Relaxed crystal structures

CsAg2Te3 (P21/m), relaxed in r2SCAN+rVV10:
{"group": "P2_1/m", "cell": {"a": 8.041, "b": 7.117, "c": 7.998, "beta": 117.97}, "sites": [["Cs", "2e", 0.24, 0.25, 0.3432], ["Ag", "4f", 0.306, 0.0436, 0.8679], ["Te", "2e", 0.6092, 0.25, 0.8701], ["Te", "2e", 0.7794, 0.25, 0.407], ["Te", "2e", 0.9871, 0.25, 0.7965]]}

Tl2ThTe3 (C2/m), relaxed in r2SCAN+rVV10:
{"group": "C2/m", "cell": {"a": 8.065, "b": 13.786, "c": 8.372, "beta": 108.04}, "sites": [["Tl", "2a", 0, 0, 0], ["Tl", "2d", 0, 0.5, 0.5], ["Tl", "4g", 0, 0.3443, 0], ["Th", "4h", 0, 0.1687, 0.5], ["Te", "4i", 0.2139, 0, 0.7172], ["Te", "8j", 0.2422, 0.18, 0.269]]}
